Relaxed structures from a DFT study of randomly placed Mo atoms on Al sites in RuAl (Pm-3m); 6.1 per 100 lattice sites, or 12% of the Al sites

They can include metastable forms, forms that only their symmetry keeps from distorting, and reference structures, such as a clean host or a free molecule. Many lattices were held, and may come from another functional. Learned potentials proposed many of the starting structures, and made any amorphous part.

A periodic cell (93 Al, 13 Mo and 106 Ru atoms), relaxed in PBEsol with the lattice free:
212
Lattice="0.0003 -11.9554 5.9768 2.9917 -5.979 -11.956 14.9522 2.9883 2.9879" pbc="T T T"
Mo 4.475 -7.466 -10.457
Al 10.453 -4.5 -10.436
Ru 2.985 -8.972 -8.972
Ru 5.979 -8.983 -8.966
Ru 2.974 -5.988 -8.958
Ru 11.968 -5.987 -8.987
Ru 5.96 -5.994 -8.942
Ru 8.972 -5.99 -8.939
Mo 4.439 -13.408 -7.458
Al 4.461 -10.437 -7.461
Al 10.495 -10.439 -7.468
Al 7.478 -7.485 -7.465
Al 10.515 -7.483 -7.481
Al 13.461 -7.476 -7.48
Al 4.448 -4.499 -7.463
Al 7.495 -4.488 -7.482
Al 10.512 -4.498 -7.478
Al 13.447 -4.498 -7.48
Al 16.436 -4.502 -7.491
Al 7.49 -10.452 -7.447
Al 4.452 -7.502 -7.445
Ru 2.998 -14.946 -5.98
Ru 5.983 -14.949 -5.977
Ru 8.969 -11.952 -5.971
Ru 11.965 -11.958 -5.96
Ru 2.988 -11.95 -5.967
Ru 5.986 -11.942 -5.979
Ru 2.974 -8.986 -5.969
Ru 5.976 -8.976 -5.99
Ru 8.981 -8.968 -5.98
Ru 11.977 -8.975 -5.968
Ru 14.971 -8.96 -5.987
Ru 17.939 -8.956 -5.974
Ru 2.987 -5.983 -5.982
Ru 5.97 -5.975 -5.987
Ru 8.984 -5.985 -5.987
Ru 11.966 -5.987 -5.978
Ru 14.968 -5.972 -5.994
Ru 3.002 -2.975 -5.988
Ru 5.985 -2.994 -5.983
Ru 8.969 -2.996 -5.974
Ru 11.971 -2.992 -5.972
Ru 14.963 -2.998 -5.981
Al 7.489 -16.474 -4.458
Al 4.482 -16.447 -4.47
Mo 7.453 -13.476 -4.458
Al 13.481 -13.454 -4.495
Al 4.481 -13.442 -4.468
Al 10.461 -13.443 -4.457
Al 4.48 -10.443 -4.464
Al 7.477 -10.431 -4.46
Al 10.473 -10.443 -4.491
Al 13.48 -10.427 -4.491
Al 16.418 -10.441 -4.47
Al 4.475 -7.487 -4.482
Al 7.461 -7.498 -4.501
Al 10.48 -7.474 -4.498
Al 13.486 -7.456 -4.504
Al 16.42 -7.475 -4.47
Mo 7.459 -4.586 -4.52
Al 1.494 -4.47 -4.477
Al 4.452 -4.482 -4.484
Al 10.488 -4.496 -4.491
Al 13.463 -4.521 -4.488
Al 16.441 -4.502 -4.469
Al 10.478 -1.506 -4.506
Al 13.477 -1.525 -4.479
Al 16.433 -1.482 -4.443
Ru 2.989 -14.961 -2.997
Ru 5.972 -14.966 -2.976
Ru 8.978 -14.94 -2.978
Ru 11.973 -14.94 -3.015
Ru 14.956 -14.947 -3.004
Ru 17.931 -14.936 -2.997
Ru 2.99 -11.965 -2.993
Ru 5.991 -11.953 -2.993
Ru 14.947 -11.953 -2.983
Ru 8.985 -11.947 -2.991
Ru 11.981 -11.949 -3.003
Ru 2.977 -8.963 -2.975
Ru 5.984 -8.96 -2.976
Ru 8.99 -8.954 -2.988
Ru 11.978 -8.951 -2.99
Ru 14.953 -8.964 -2.974
Ru 2.992 -5.977 -2.982
Ru 5.98 -5.977 -2.976
Ru 8.977 -5.983 -2.999
Ru 11.958 -5.991 -2.99
Ru 14.952 -5.979 -2.982
Ru 3.008 -2.975 -2.965
Ru 6.001 -2.99 -2.994
Ru 8.969 -2.989 -3.01
Ru 11.959 -2.992 -2.991
Ru 14.946 -3.003 -2.996
Al 13.44 -13.469 -1.503
Mo 16.386 -13.452 -1.456
Al 4.487 -13.439 -1.51
Al 7.485 -13.448 -1.502
Al 10.492 -13.447 -1.503
Al 1.477 -10.476 -1.525
Al 7.5 -10.46 -1.512
Al 13.474 -10.457 -1.494
Al 16.444 -10.455 -1.483
Al 4.456 -10.444 -1.519
Mo 10.535 -10.414 -1.512
Al 1.476 -7.463 -1.515
Al 4.469 -7.481 -1.516
Al 7.494 -7.483 -1.507
Al 10.476 -7.463 -1.466
Al 13.468 -7.458 -1.486
Al 16.427 -7.458 -1.47
Al 1.477 -4.483 -1.529
Al 4.479 -4.499 -1.522
Al 7.499 -4.487 -1.507
Al 10.473 -4.514 -1.486
Al 13.458 -4.497 -1.502
Al 16.448 -4.479 -1.491
Mo 10.506 -1.557 -1.464
Al 1.489 -1.494 -1.529
Al 4.493 -1.478 -1.48
Al 7.486 -1.472 -1.502
Al 13.489 -1.497 -1.509
Ru 8.98 -11.963 -0.008
Ru 11.98 -11.961 0.005
Ru 14.938 -11.957 0.002
Ru 2.989 -11.947 -0.007
Ru 5.973 -11.945 -0.024
Ru 2.972 -8.96 0.005
Ru 5.98 -8.971 -0.006
Ru 8.969 -8.972 0.009
Ru 11.972 -8.961 0.006
Ru 14.938 -8.978 0.008
Ru 2.993 -5.971 0.011
Ru 5.974 -5.978 -0.01
Ru 8.952 -5.977 -0.003
Ru 11.97 -5.974 -0.002
Ru 14.949 -5.968 0.006
Ru 2.989 -2.992 -0.009
Ru 5.989 -2.996 -0.024
Ru 8.96 -2.98 -0.016
Ru 11.974 -2.992 -0.004
Ru 14.94 -2.991 -0.012
Ru 2.972 0.003 0.001
Ru 5.993 0.006 -0.006
Ru 8.99 0.013 -0.016
Ru 11.965 -0.01 -0.01
Ru 14.931 0.008 0.007
Al 1.496 -13.475 1.496
Al 4.464 -13.455 1.495
Mo 7.422 -13.422 1.477
Mo 1.458 -10.525 1.474
Al 4.48 -10.479 1.478
Al 7.475 -10.455 1.474
Al 10.477 -10.472 1.471
Al 13.449 -10.462 1.485
Al 16.448 -10.463 1.49
Al 1.485 -7.464 1.503
Mo 4.5 -7.512 1.45
Al 7.471 -7.454 1.488
Al 10.469 -7.452 1.485
Al 13.477 -7.436 1.49
Al 1.478 -4.485 1.49
Al 7.482 -4.492 1.502
Al 10.479 -4.489 1.477
Al 13.467 -4.484 1.504
Mo 4.51 -4.396 1.451
Al 4.498 -1.459 1.499
Al 7.469 -1.492 1.507
Al 10.461 -1.506 1.507
Al 13.466 -1.52 1.501
Al 10.465 1.466 1.517
Al 13.455 1.475 1.517
Ru 8.991 -11.959 2.979
Ru 11.955 -11.962 2.981
Ru 2.996 -11.936 2.995
Ru 5.98 -11.942 2.979
Ru 14.938 -11.944 2.975
Ru 2.991 -8.957 3.002
Ru 5.983 -8.965 2.999
Ru 8.97 -8.981 2.979
Ru 11.965 -8.97 2.969
Ru 14.934 -8.973 2.986
Ru 3.001 -5.966 2.996
Ru 5.966 -5.97 2.993
Ru 8.965 -5.984 2.993
Ru 11.96 -5.982 2.984
Ru 14.967 -5.978 3.003
Ru 5.973 -3.003 2.99
Ru 8.97 -3.006 2.969
Ru 11.96 -2.995 2.969
Ru 14.97 -2.989 2.994
Ru 11.967 -0.005 2.969
Ru 14.967 0.007 2.983
Al 1.48 -10.473 4.482
Al 4.488 -10.458 4.499
Al 7.489 -10.486 4.48
Al 13.474 -10.47 4.477
Mo 10.522 -10.401 4.502
Al 4.496 -7.464 4.498
Mo 7.524 -7.454 4.508
Al 13.434 -7.463 4.469
Al 10.485 -7.449 4.481
Al 10.481 -4.472 4.48
Al 13.443 -4.477 4.475
Al 13.438 -1.497 4.452
Ru 5.991 -8.969 5.979
Ru 8.964 -8.972 5.984
Ru 11.967 -8.985 5.985
Ru 14.923 -8.958 5.992
Ru 11.969 -5.978 5.986
Ru 14.951 -5.972 5.986
Al 13.444 -7.44 7.478

A periodic cell (93 Al, 13 Mo and 106 Ru atoms), relaxed in PBEsol with the lattice free:
212
Lattice="-2.9934 5.9779 -11.9575 2.9965 -11.9622 -5.9828 -14.9569 -2.984 -0.0001" pbc="T T T"
Al -7.466 -4.505 -16.453
Al -1.473 -4.511 -16.451
Al -13.491 -7.478 -16.427
Al -10.492 -7.479 -16.424
Al -7.481 -7.466 -16.419
Al -4.455 -7.475 -16.422
Al -4.461 -4.504 -16.448
Ru -8.981 -5.973 -14.957
Ru -5.973 -5.975 -14.964
Ru -2.97 -5.968 -14.959
Ru -14.977 -2.971 -14.956
Ru -11.977 -2.989 -14.976
Ru -8.963 -2.991 -14.977
Ru -5.958 -2.979 -14.974
Ru -2.972 -2.981 -14.956
Ru -11.96 -8.967 -14.94
Ru -8.979 -8.965 -14.938
Ru -14.985 -5.974 -14.944
Ru -11.98 -5.957 -14.948
Ru 0 -5.992 -14.938
Al -13.464 -10.484 -13.469
Al -10.468 -10.471 -13.452
Mo -13.497 -7.459 -13.47
Al -10.484 -7.451 -13.459
Al -13.494 -4.456 -13.472
Al -10.473 -4.475 -13.468
Al -7.471 -4.475 -13.476
Al -4.471 -4.497 -13.459
Mo -10.487 -1.563 -13.475
Al -13.489 -1.511 -13.465
Al -7.467 -1.512 -13.466
Al -4.448 -7.452 -13.44
Al -1.504 -7.487 -13.438
Mo -7.451 -7.442 -13.431
Al -1.494 -4.507 -13.441
Al -16.445 -1.485 -13.44
Mo -4.446 -1.536 -13.363
Al -1.477 -1.476 -13.446
Mo -7.472 1.519 -13.433
Al -4.462 1.497 -13.435
Ru -11.961 -8.965 -11.966
Ru -8.985 -8.957 -11.96
Ru -5.99 -8.957 -11.959
Ru -14.964 -5.97 -11.953
Ru -5.985 -5.953 -11.962
Ru 0.018 -5.989 -11.962
Ru -11.966 -5.945 -11.952
Ru -8.985 -5.942 -11.96
Ru -11.976 -2.993 -11.96
Ru -8.965 -2.996 -11.963
Ru -5.981 -3.001 -11.961
Ru -14.943 0.004 -11.961
Ru -11.964 -0.011 -11.958
Ru -8.974 -0.011 -11.951
Ru -5.99 -0.005 -11.956
Ru -14.964 3.001 -11.95
Ru -5.981 2.987 -11.963
Ru -2.999 -8.976 -11.939
Ru 0.002 -8.972 -11.948
Ru -2.984 -5.96 -11.95
Ru -14.969 -2.982 -11.945
Ru -2.961 -3 -11.949
Ru -2.994 -0.001 -11.946
Ru -11.967 2.997 -11.941
Ru -8.974 2.994 -11.947
Ru -2.983 2.968 -11.946
Ru -2.986 5.961 -11.941
Al -13.443 -10.464 -10.478
Al -10.467 -10.488 -10.46
Al -7.473 -10.479 -10.479
Al -4.48 -10.473 -10.485
Al -13.476 -7.468 -10.458
Al -7.486 -7.457 -10.472
Al -4.475 -7.452 -10.482
Al -1.495 -7.473 -10.471
Mo -10.515 -7.428 -10.46
Al -13.474 -1.51 -10.454
Al -16.46 1.491 -10.458
Al -13.48 1.5 -10.472
Al -13.496 -4.467 -10.44
Al -7.476 -4.495 -10.42
Al -4.468 -4.481 -10.427
Al -1.47 -4.518 -10.426
Al -10.472 -4.438 -10.425
Al -16.447 -1.481 -10.424
Al -10.47 -1.53 -10.433
Al -7.471 -1.513 -10.447
Al -4.477 -1.509 -10.418
Al -1.499 -1.481 -10.428
Mo -10.479 1.477 -10.411
Al -7.458 1.508 -10.442
Al -4.483 1.497 -10.435
Al -4.474 4.461 -10.448
Ru -11.96 -11.951 -8.976
Ru -8.967 -11.972 -8.978
Ru -5.968 -11.97 -8.97
Ru -11.947 -8.961 -8.987
Ru -8.969 -8.97 -8.981
Ru -5.986 -8.98 -8.976
Ru -2.998 -8.989 -8.956
Ru 0.014 -8.984 -8.963
Ru -14.947 -5.975 -8.974
Ru -11.974 -5.956 -8.97
Ru -8.984 -5.989 -8.971
Ru -5.99 -6.005 -8.975
Ru -2.989 -6.004 -8.96
Ru 0.034 -6.007 -8.969
Ru -14.962 -2.976 -8.956
Ru -11.981 -2.982 -8.956
Ru -8.967 -2.989 -8.96
Ru -5.988 -2.995 -8.964
Ru -2.976 -2.997 -8.959
Ru -14.939 0.018 -8.979
Ru -11.975 0.005 -8.981
Ru -8.968 0.006 -8.979
Ru -5.993 0 -8.965
Ru -8.972 3.005 -8.965
Ru -5.993 2.994 -8.964
Ru -2.995 2.995 -8.958
Ru -2.993 0.007 -8.95
Al -10.488 -13.456 -7.476
Al -13.443 -10.469 -7.473
Al -10.498 -10.477 -7.469
Mo -7.575 -10.476 -7.469
Mo -4.512 -10.485 -7.498
Mo -1.399 -10.468 -7.496
Al 1.562 -10.486 -7.477
Al -13.443 -7.457 -7.492
Al -10.476 -7.461 -7.463
Al -7.473 -7.46 -7.466
Al -4.489 -7.453 -7.477
Al -1.492 -7.467 -7.498
Al -13.487 -4.467 -7.459
Al -10.469 -4.467 -7.468
Al -7.474 -4.502 -7.47
Al -4.5 -4.489 -7.503
Al -1.473 -4.508 -7.509
Al -13.482 -1.49 -7.458
Al -10.47 -1.5 -7.462
Al -7.471 -1.504 -7.471
Al -4.488 -1.5 -7.501
Al -1.485 -1.503 -7.488
Al -10.465 1.483 -7.464
Al -7.48 1.51 -7.474
Al -4.496 1.512 -7.478
Al -1.481 1.525 -7.488
Ru -11.975 -11.959 -5.969
Ru -8.978 -11.974 -5.967
Ru -5.987 -11.974 -5.983
Ru -2.986 -11.965 -5.997
Ru 0.016 -11.97 -5.996
Ru -11.963 -8.956 -6.002
Ru -8.971 -8.969 -5.982
Ru -5.96 -8.986 -5.992
Ru -2.983 -8.982 -5.99
Ru 0.015 -8.973 -5.972
Ru -11.971 -5.964 -5.991
Ru -8.982 -5.985 -5.974
Ru -5.967 -5.985 -5.964
Ru -2.981 -5.983 -5.968
Ru 0.014 -5.984 -5.992
Ru -14.983 -2.983 -5.989
Ru -11.983 -2.983 -5.981
Ru -8.963 -2.991 -5.979
Ru -5.979 -2.996 -5.976
Ru -2.98 -3.008 -5.991
Ru -0.007 -3.012 -5.996
Ru -14.961 0.029 -5.99
Ru -11.971 0.017 -5.989
Ru -8.963 0.01 -5.985
Ru -5.975 0.001 -5.979
Ru -2.972 0.007 -5.986
Mo -4.444 -1.511 -4.579
Al -10.504 -10.464 -4.503
Al -7.481 -10.454 -4.502
Al -13.457 -7.464 -4.521
Al -10.499 -7.458 -4.491
Al -7.483 -7.465 -4.51
Al -4.482 -7.463 -4.48
Mo -1.45 -7.447 -4.528
Al 1.53 -7.443 -4.496
Al -13.475 -4.485 -4.505
Al -10.481 -4.464 -4.512
Al -7.485 -4.49 -4.503
Al -4.487 -4.485 -4.498
Al -1.477 -4.476 -4.497
Al -13.503 -1.488 -4.524
Al -10.482 -1.496 -4.528
Al -7.482 -1.497 -4.526
Al -1.446 -1.515 -4.508
Al -4.485 1.505 -4.499
Al -1.476 1.512 -4.497
Ru -11.973 -5.969 -2.999
Ru -8.974 -5.977 -2.986
Ru -5.977 -5.971 -2.975
Ru -2.978 -5.972 -2.985
Ru -0.009 -5.99 -2.992
Ru -14.958 -2.995 -3.003
Ru -11.986 -2.969 -3.006
Ru -8.972 -2.979 -2.989
Ru -5.978 -2.98 -2.993
Ru -2.974 -2.998 -2.998
Ru 0.009 -3.015 -2.993
Ru -5.979 -0.012 -2.999
Ru -2.973 -0.02 -3.01
Al -13.484 -4.481 -1.49
Mo -10.528 -4.467 -1.531
Al -7.493 -4.482 -1.49
Al -10.486 -1.498 -1.503
Al -7.477 -1.51 -1.496
Al -4.469 -1.492 -1.505
Al -1.463 -1.507 -1.492

A periodic cell (93 Al, 13 Mo and 106 Ru atoms), relaxed in PBEsol with the lattice free:
212
Lattice="-0.0023 -5.9834 11.9525 -8.9728 8.9671 5.9741 -11.9628 -8.969 -2.9828" pbc="T T T"
Ru -11.949 -8.952 -2.976
Al -10.456 -7.46 -1.503
Al -13.439 -7.443 -1.494
Ru -11.966 -8.957 0.013
Ru -14.956 -5.983 0.016
Ru -11.945 -5.965 -0.001
Ru -8.985 -5.979 -0.009
Ru -8.98 -2.991 0.003
Ru -5.99 -3.003 0.015
Al -10.437 -7.482 1.522
Mo -13.385 -7.388 1.525
Al -10.478 -4.477 1.538
Al -7.525 -4.514 1.509
Al -4.482 -4.508 1.525
Al -16.458 -4.45 1.502
Al -13.454 -4.45 1.51
Al -13.441 -1.496 1.491
Al -10.466 -1.476 1.529
Al -7.52 -1.492 1.506
Al -4.485 -1.491 1.495
Al -1.478 -1.495 1.489
Al -4.486 1.526 1.478
Ru -11.978 -8.972 2.999
Ru -8.998 -8.988 2.997
Ru -14.957 -5.992 2.994
Ru -11.964 -5.979 3.011
Ru -8.999 -5.981 2.996
Ru -6.004 -5.979 2.979
Ru -17.943 -2.989 2.996
Ru -14.946 -2.993 2.991
Ru -11.962 -2.99 2.997
Ru -8.973 -2.984 2.984
Ru -5.996 -2.984 2.964
Ru -2.984 -2.966 2.982
Ru -17.939 -0.017 2.995
Ru -14.965 -0.005 2.994
Ru -11.977 0.014 2.997
Ru -8.96 0.025 2.979
Ru -5.968 0.011 2.969
Ru -2.984 0.017 3.005
Ru -8.973 3 2.988
Ru -5.99 2.996 2.984
Al -13.468 -10.456 4.501
Al -10.456 -10.48 4.505
Al -13.465 -7.474 4.523
Al -10.44 -7.472 4.514
Al -7.491 -7.492 4.472
Al -16.451 -4.454 4.506
Al -13.452 -4.452 4.51
Al -10.442 -4.451 4.511
Al -7.498 -4.491 4.468
Al -4.511 -4.502 4.451
Mo -4.561 -1.554 4.465
Al -19.436 -1.518 4.468
Al -16.435 -1.532 4.5
Al -13.45 -1.499 4.49
Al -10.467 -1.477 4.483
Al -7.525 -1.477 4.464
Mo -1.401 -1.543 4.468
Mo -16.449 1.443 4.514
Al -13.463 1.45 4.504
Al -10.462 1.475 4.497
Al -7.5 1.486 4.5
Mo -4.575 1.565 4.502
Mo -13.451 4.401 4.525
Al -10.451 4.479 4.499
Al -7.473 4.489 4.498
Ru -2.993 -0.005 5.946
Ru -11.963 -11.977 5.98
Ru -14.956 -8.981 5.973
Ru -11.963 -8.972 5.964
Ru -8.963 -8.986 5.984
Ru -14.954 -5.966 5.961
Ru -11.96 -5.968 5.959
Ru -8.958 -5.974 5.984
Ru -5.982 -5.962 5.987
Ru -17.951 -2.977 5.983
Ru -14.948 -2.973 5.996
Ru -11.96 -2.972 5.985
Ru -8.956 -2.977 5.983
Ru -6.001 -2.98 5.971
Ru -2.998 -2.98 5.96
Ru -17.967 -0.014 5.967
Ru -14.963 -0.004 5.997
Ru -11.967 -0.001 5.999
Ru -8.961 -0.007 5.992
Ru -5.965 -0.009 5.969
Ru -14.966 2.984 5.995
Ru -11.963 2.976 5.985
Ru -8.971 2.981 5.969
Ru -5.979 2.988 5.994
Ru -11.979 5.966 5.987
Ru -8.988 5.979 5.979
Al -10.483 -10.462 7.432
Al -16.475 -7.466 7.437
Al -13.453 -7.467 7.447
Al -10.458 -7.457 7.433
Al -7.486 -7.488 7.445
Al -13.451 -10.456 7.459
Al -4.498 -7.487 7.456
Al -16.458 -4.484 7.47
Al -13.455 -4.494 7.47
Al -10.484 -4.464 7.455
Al -7.519 -4.487 7.474
Mo -4.524 -4.477 7.476
Al -1.48 -4.478 7.474
Al -19.417 -1.524 7.5
Al -16.459 -1.511 7.493
Al -13.442 -1.511 7.502
Al -10.466 -1.497 7.488
Al -7.509 -1.502 7.497
Al -4.48 -1.493 7.498
Al -16.488 1.473 7.507
Al -13.455 1.486 7.499
Al -10.44 1.473 7.499
Al -7.501 1.501 7.497
Al -4.485 1.495 7.503
Al -10.439 4.45 7.478
Al -7.481 4.489 7.464
Ru -14.959 -8.954 8.94
Ru -14.963 -6.001 8.946
Ru -11.954 -5.991 8.948
Ru -5.989 -3.01 8.946
Ru -5.989 -0.019 8.935
Ru -5.976 3 8.94
Ru -8.961 -11.962 8.954
Ru -11.945 -11.945 8.97
Ru -11.951 -8.964 8.952
Ru -8.969 -8.987 8.953
Ru -5.969 -8.968 8.994
Ru -17.946 -5.986 8.972
Ru -8.969 -5.986 8.959
Ru -5.981 -6.006 8.972
Ru -2.985 -6.001 8.969
Ru -17.942 -3.002 8.991
Ru -14.957 -3.008 8.965
Ru -11.972 -3.006 8.985
Ru -8.979 -3.008 8.984
Ru -2.987 -3.015 8.958
Ru -14.96 -0.009 8.953
Ru -11.97 -0.004 8.989
Ru -8.965 -0.012 8.993
Ru -11.962 2.994 8.969
Ru -8.96 3.002 8.982
Ru -8.965 5.979 8.962
Al -10.453 -10.45 10.44
Mo -13.465 -10.372 10.427
Al -16.451 -7.492 10.444
Al -13.487 -4.523 10.444
Al -10.485 -4.502 10.447
Al -7.466 -4.492 10.446
Al -16.428 -1.487 10.45
Al -13.483 -1.503 10.444
Al -10.477 -1.507 10.432
Al -7.46 -1.501 10.45
Al -13.486 1.497 10.433
Al -10.461 1.492 10.416
Al -7.449 1.508 10.43
Al -10.465 4.464 10.444
Al -7.441 4.49 10.444
Al -7.482 -10.471 10.47
Al -10.495 -7.464 10.455
Mo -7.597 -7.487 10.477
Al -13.455 -7.449 10.454
Mo -4.465 -7.438 10.502
Al -19.409 -4.509 10.468
Al -16.436 -4.506 10.454
Al -4.503 -4.464 10.472
Al -1.487 -4.482 10.468
Al -4.499 -1.496 10.454
Ru -14.95 -8.987 11.944
Ru -11.979 -2.997 11.944
Ru -8.978 -2.999 11.939
Ru -5.993 -3.006 11.949
Ru -8.969 -0.005 11.936
Ru -5.989 0.004 11.932
Ru -11.941 -8.975 11.958
Ru -17.955 -5.998 11.971
Ru -14.969 -6.016 11.961
Ru -11.958 -5.984 11.952
Ru -8.977 -5.963 11.951
Ru -5.997 -6.007 11.958
Ru -2.985 -5.976 11.968
Ru -17.927 -2.998 11.954
Ru -14.947 -3.005 11.959
Ru -2.975 -2.982 11.958
Ru -14.937 0.006 11.962
Ru -11.945 0.012 11.965
Ru -11.969 3.004 11.951
Ru -8.969 2.988 11.951
Ru -8.977 5.961 11.968
Mo -19.404 -4.487 13.425
Al -16.435 -4.508 13.425
Al -13.466 -4.516 13.432
Al -7.495 -4.46 13.441
Mo -10.439 -1.595 13.397
Al -16.438 -1.499 13.42
Al -13.465 -1.499 13.421
Al -7.471 -1.478 13.424
Al -4.511 -1.483 13.415
Mo -10.435 1.508 13.378
Al -7.455 1.481 13.438
Al -16.456 -7.494 13.458
Al -10.484 -4.514 13.456
Ru -14.955 -2.99 14.941
Ru -11.979 -2.99 14.941
Ru -11.971 -0.008 14.946
Ru -8.999 -0.006 14.918
Ru -5.991 -0.005 14.937
Ru -8.983 2.971 14.94
Al -7.486 1.457 16.44
Al -10.443 1.476 16.459
